Relaxed surfaces of TmCuGe (P63mc)

Miller indices refer to the conventional cell with roughly a = 4.2 Å, c = 7.0 Å. A slab's termination, or an adsorbate's site, needn't be the most stable one. Unless it was free, the lattice is the bulk crystal's, which may come from another functional.

A (10-12) slab (6 Cu, 6 Ge and 6 Tm atoms), relaxed in RPBE with the first 6 atoms held:
18
Lattice="4.2829 0 0 0 10.3114 0 0 0 21.6436" pbc="T T F"
Cu 0 7.77 10.226
Ge 2.141 2.935 10.559
Tm 0 4.935 10.85
Tm 2.141 10.091 10.85
Cu 0 1.724 11.085
Ge 2.141 7.201 11.417
Ge 0 5.648 7.977
Cu 2.141 0.44 8.058
Tm 2.141 7.572 8.261
Tm 0 2.509 8.358
Cu 2.141 4.6 8.671
Ge 0 9.828 8.709
Cu 2.141 5.318 13.015
Ge 0 0.313 13.24
Tm 0 7.508 13.336
Tm 2.141 2.421 13.475
Cu 2.141 9.546 13.54
Ge 0 4.47 13.857

A (10-12) slab (6 Cu, 6 Ge and 6 Tm atoms), relaxed in RPBE with the first 10 atoms held:
18
Lattice="4.2829 0 0 0 10.3114 0 0 0 21.6436" pbc="T T F"
Ge 0 5.648 6.727
Cu 2.141 0.44 6.808
Tm 2.141 7.572 7.011
Tm 0 2.509 7.108
Cu 2.141 4.6 7.421
Ge 0 9.828 7.459
Cu 0 7.77 8.976
Ge 2.141 2.935 9.309
Tm 0 4.935 9.6
Tm 2.141 10.091 9.6
Cu 0 1.898 10.076
Ge 2.141 7.167 10.083
Cu 2.141 5.343 11.758
Ge 0 0.307 12.029
Tm 0 7.535 12.031
Tm 2.141 2.44 12.269
Cu 2.141 9.578 12.323
Ge 0 4.47 12.58

A (10-12) slab (6 Cu, 6 Ge and 6 Tm atoms), relaxed in RPBE with the first 10 atoms held:
18
Lattice="4.2829 0 0 0 10.3114 0 0 0 21.6436" pbc="T T F"
Ge 0 4.47 6.537
Tm 2.141 2.421 6.919
Cu 2.141 9.546 6.854
Tm 0 7.508 7.058
Ge 0 0.313 7.154
Cu 2.141 5.318 7.379
Ge 2.141 7.201 8.976
Cu 0 1.724 9.309
Tm 0 4.935 9.543
Tm 2.141 10.091 9.543
Ge 2.141 2.797 10.052
Cu 0 7.756 10.23
Cu 2.141 4.666 11.728
Ge 0 9.84 11.713
Tm 0 2.539 12.107
Tm 2.141 7.639 12.175
Cu 2.141 0.527 12.277
Ge 0 5.701 12.416

A (10-12) slab with H added as an adsorbate (12 Cu, 12 Ge, 1 H and 12 Tm atoms), relaxed in RPBE with the first 20 atoms held:
37
Lattice="8.5657 0 0 0 10.3114 0 0 0 21.6436" pbc="T T F"
Ge 0 4.47 6.537
Ge 4.283 4.47 6.537
Tm 2.141 2.421 6.919
Tm 6.424 2.421 6.919
Cu 2.141 9.546 6.854
Cu 6.424 9.546 6.854
Tm 0 7.508 7.058
Tm 4.283 7.508 7.058
Ge 0 0.313 7.154
Ge 4.283 0.313 7.154
Cu 2.141 5.318 7.379
Cu 6.424 5.318 7.379
Ge 2.141 7.201 8.976
Ge 6.424 7.201 8.976
Cu 0 1.724 9.309
Cu 4.283 1.724 9.309
Tm 0 4.935 9.543
Tm 4.283 4.935 9.543
Tm 2.141 10.091 9.543
Tm 6.424 10.091 9.543
Ge 2.141 2.846 9.93
Ge 6.424 2.729 10.197
Cu 4.288 7.768 10.224
Cu 8.561 7.768 10.224
Cu 2.141 4.74 11.62
Ge 4.285 9.833 11.708
Ge 8.563 9.833 11.708
Cu 6.424 4.625 11.776
Tm 0.194 2.502 12.12
Tm 4.088 2.502 12.12
Cu 6.424 0.667 12.17
Tm 2.141 7.622 12.176
Tm 6.424 7.645 12.173
Ge 4.291 5.689 12.416
Ge 8.558 5.689 12.416
Cu 2.141 0.339 12.534
H 2.141 1.853 13.237

A (10-12) slab with H added as an adsorbate (12 Cu, 12 Ge, 1 H and 12 Tm atoms), relaxed in RPBE with the first 20 atoms held:
37
Lattice="8.5657 0 0 0 10.3114 0 0 0 21.6436" pbc="T T F"
Ge 0 5.648 6.727
Ge 4.283 5.648 6.727
Cu 2.141 0.44 6.808
Cu 6.424 0.44 6.808
Tm 2.141 7.572 7.011
Tm 6.424 7.572 7.011
Tm 0 2.509 7.108
Tm 4.283 2.509 7.108
Cu 2.141 4.6 7.421
Cu 6.424 4.6 7.421
Ge 0 9.828 7.459
Ge 4.283 9.828 7.459
Cu 0 7.77 8.976
Cu 4.283 7.77 8.976
Ge 2.141 2.935 9.309
Ge 6.424 2.935 9.309
Tm 0 4.935 9.6
Tm 4.283 4.935 9.6
Tm 2.141 10.091 9.6
Tm 6.424 10.091 9.6
Ge 2.141 7.128 10.004
Cu 0 1.916 10.106
Cu 4.283 1.916 10.106
Ge 6.424 7.227 10.237
Cu 2.141 5.172 11.613
Cu 6.424 5.321 11.787
Ge 4.301 0.255 11.985
Ge 8.548 0.255 11.985
Tm 0.216 7.512 12.093
Tm 4.067 7.512 12.093
Cu 6.424 9.329 12.178
Tm 2.141 2.348 12.271
Tm 6.424 2.362 12.276
Ge 4.284 4.4 12.563
Ge 8.564 4.4 12.563
Cu 2.141 9.63 12.602
H 2.141 8.1 13.264

A (10-12) slab with C added as an adsorbate (1 C, 12 Cu, 12 Ge and 12 Tm atoms), relaxed in RPBE with the first 20 atoms held:
37
Lattice="8.5657 0 0 0 10.3114 0 0 0 21.6436" pbc="T T F"
Ge 0 5.648 6.727
Ge 4.283 5.648 6.727
Cu 2.141 0.44 6.808
Cu 6.424 0.44 6.808
Tm 2.141 7.572 7.011
Tm 6.424 7.572 7.011
Tm 0 2.509 7.108
Tm 4.283 2.509 7.108
Cu 2.141 4.6 7.421
Cu 6.424 4.6 7.421
Ge 0 9.828 7.459
Ge 4.283 9.828 7.459
Cu 0 7.77 8.976
Cu 4.283 7.77 8.976
Ge 2.141 2.935 9.309
Ge 6.424 2.935 9.309
Tm 0 4.935 9.6
Tm 4.283 4.935 9.6
Tm 2.141 10.091 9.6
Tm 6.424 10.091 9.6
Ge 2.141 7.082 10.013
Ge 6.424 7.145 9.978
Cu 4.288 1.932 10.068
Cu 8.561 1.932 10.068
Cu 6.424 5.395 11.719
C 2.141 7.747 11.972
Ge 0.041 0.447 12.058
Ge 4.242 0.447 12.058
Cu 2.141 5.659 12.144
Tm 4.408 7.657 12.077
Tm 8.441 7.657 12.077
Tm 2.141 2.6 12.242
Tm 6.424 2.589 12.273
Cu 2.141 9.654 12.418
Cu 6.424 9.911 12.495
Ge 0 4.576 12.595
Ge 4.283 4.576 12.595

A (10-12) slab with C added as an adsorbate (1 C, 12 Cu, 12 Ge and 12 Tm atoms), relaxed in RPBE with the first 20 atoms held:
37
Lattice="8.5657 0 0 0 10.3114 0 0 0 21.6436" pbc="T T F"
Ge 0 4.47 6.537
Ge 4.283 4.47 6.537
Tm 2.141 2.421 6.919
Tm 6.424 2.421 6.919
Cu 2.141 9.546 6.854
Cu 6.424 9.546 6.854
Tm 0 7.508 7.058
Tm 4.283 7.508 7.058
Ge 0 0.313 7.154
Ge 4.283 0.313 7.154
Cu 2.141 5.318 7.379
Cu 6.424 5.318 7.379
Ge 2.141 7.201 8.976
Ge 6.424 7.201 8.976
Cu 0 1.724 9.309
Cu 4.283 1.724 9.309
Tm 0 4.935 9.543
Tm 4.283 4.935 9.543
Tm 2.141 10.091 9.543
Tm 6.424 10.091 9.543
Ge 2.141 2.85 9.895
Ge 6.424 2.826 10.048
Cu 0.009 7.727 10.208
Cu 4.273 7.727 10.208
Cu 2.141 4.627 11.673
Ge 4.3 9.741 11.731
Ge 8.548 9.741 11.731
Tm 0.115 2.435 12.148
Tm 4.168 2.435 12.148
Cu 6.424 4.472 12.099
Tm 6.424 7.531 12.136
C 6.424 2.431 12.156
Tm 2.141 7.52 12.171
Cu 6.424 0.455 12.323
Ge 0.002 5.633 12.41
Ge 4.281 5.633 12.41
Cu 2.141 0.157 12.465

A (10-12) slab (12 Cu, 12 Ge and 12 Tm atoms), relaxed in RPBE with the first 20 atoms held:
36
Lattice="8.5657 0 0 0 10.3114 0 0 0 21.6436" pbc="T T F"
Ge 0 4.47 6.537
Ge 4.283 4.47 6.537
Tm 2.141 2.421 6.919
Tm 6.424 2.421 6.919
Cu 2.141 9.546 6.854
Cu 6.424 9.546 6.854
Tm 0 7.508 7.058
Tm 4.283 7.508 7.058
Ge 0 0.313 7.154
Ge 4.283 0.313 7.154
Cu 2.141 5.318 7.379
Cu 6.424 5.318 7.379
Ge 2.141 7.201 8.976
Ge 6.424 7.201 8.976
Cu 0 1.724 9.309
Cu 4.283 1.724 9.309
Tm 0 4.935 9.543
Tm 4.283 4.935 9.543
Tm 2.141 10.091 9.543
Tm 6.424 10.091 9.543
Ge 2.141 2.806 10.028
Ge 6.424 2.782 10.075
Cu 4.284 7.741 10.237
Cu 8.565 7.741 10.237
Cu 2.141 4.665 11.715
Cu 6.424 4.657 11.726
Ge 4.285 9.834 11.706
Ge 8.564 9.834 11.706
Tm 0.025 2.525 12.096
Tm 4.258 2.525 12.096
Tm 2.141 7.628 12.177
Tm 6.424 7.638 12.179
Cu 2.141 0.454 12.326
Cu 6.424 0.519 12.273
Ge 4.286 5.691 12.412
Ge 8.563 5.691 12.412
